Relaxed crystal structures

Ca5Bi2O2 (Imma), relaxed in r2SCAN:
{"group": "Imma", "cell": {"a": 6.815, "b": 19.085, "c": 6.888}, "sites": [["Ca", "4c", 0.25, 0.25, 0.25], ["Ca", "8g", 0.25, 0.0055, 0.25], ["Ca", "8h", 0, 0.1405, 0.9509], ["Bi", "8h", 0, 0.122, 0.4896], ["O", "4a", 0, 0, 0], ["O", "4e", 0, 0.25, 0.0453]]}

Ca5As2O2 (Ima2), relaxed in r2SCAN:
{"group": "Ima2", "cell": {"a": 19.007, "b": 6.553, "c": 6.396}, "sites": [["As", "8c", 0.1091, 0.0103, 0.499], ["O", "4a", 0, 0, 0.0034], ["O", "4b", 0.25, 0.9254, 0.9573], ["Ca", "8c", 0.9946, 0.2509, 0.253], ["Ca", "8c", 0.1402, 0.0344, 0.0129], ["Ca", "4b", 0.25, 0.8843, 0.6057]]}

Ca3BiBO3 (P63/mmc), relaxed in r2SCAN:
{"group": "P6_3/mmc", "cell": {"a": 5.15, "c": 12.958}, "sites": [["Bi", "2a", 0, 0, 0], ["Ca", "2b", 0, 0, 0.25], ["B", "2c", "1/3", "2/3", 0.25], ["Ca", "4f", "1/3", "2/3", 0.6155], ["O", "6h", 0.4875, 0.975, 0.25]]}

Ca3BiBO3 (P63/mmc), relaxed in r2SCAN:
{"group": "P6_3/mmc", "cell": {"a": 5.037, "c": 13.687}, "sites": [["Bi", "2a", 0, 0, 0], ["B", "2b", 0, 0, 0.25], ["Ca", "2c", "1/3", "2/3", 0.25], ["Ca", "4f", "1/3", "2/3", 0.6159], ["O", "6h", 0.8425, 0.685, 0.25]]}

Ca2AuBi (Fm-3m), relaxed in r2SCAN:
{"group": "Fm-3m", "cell": {"a": 7.577}, "sites": [["Ca", "8c", 0.25, 0.25, 0.25], ["Au", "4a", 0, 0, 0], ["Bi", "4b", 0.5, 0.5, 0.5]]}

Ca2AuBi (P21/m), relaxed in r2SCAN:
{"group": "P2_1/m", "cell": {"a": 6.266, "b": 4.687, "c": 8.252, "beta": 109.57}, "sites": [["Ca", "2e", 0.2144, 0.25, 0.442], ["Ca", "2e", 0.2244, 0.25, 0.9155], ["Au", "2e", 0.6944, 0.25, 0.3006], ["Bi", "2e", 0.6733, 0.25, 0.7931]]}

Ca4Bi2O (Pnma), relaxed in r2SCAN:
{"group": "Pnma", "cell": {"a": 9.46, "b": 4.73, "c": 16.581}, "sites": [["O", "4c", 0.1251, 0.25, 0.2577], ["Ca", "4c", 0.3751, 0.25, 0.2496], ["Ca", "4c", 0.1252, 0.75, 0.2514], ["Ca", "4c", 0.1246, 0.25, 0.4107], ["Ca", "4c", 0.1258, 0.25, 0.0826], ["Bi", "4c", 0.1279, 0.25, 0.6089], ["Bi", "4c", 0.1217, 0.25, 0.8893]]}

Ca4Bi2O (Pnma), relaxed in r2SCAN:
{"group": "Pnma", "cell": {"a": 9.171, "b": 7.054, "c": 12.243}, "sites": [["Bi", "4c", 0.6298, 0.25, 0.4002], ["Bi", "4c", 0.4836, 0.25, 0.825], ["O", "4c", 0.2219, 0.25, 0.4238], ["Ca", "4c", 0.9858, 0.25, 0.4109], ["Ca", "4c", 0.3155, 0.25, 0.5885], ["Ca", "8d", 0.3186, 0.0031, 0.3474]]}

Ca4Bi2O (I-42d), relaxed in r2SCAN:
{"group": "I-42d", "cell": {"a": 10.13, "c": 9.676}, "sites": [["O", "4a", 0, 0, 0], ["Bi", "8d", 0.7354, 0.25, 0.125], ["Ca", "16e", 0.9497, 0.1845, 0.8842]]}
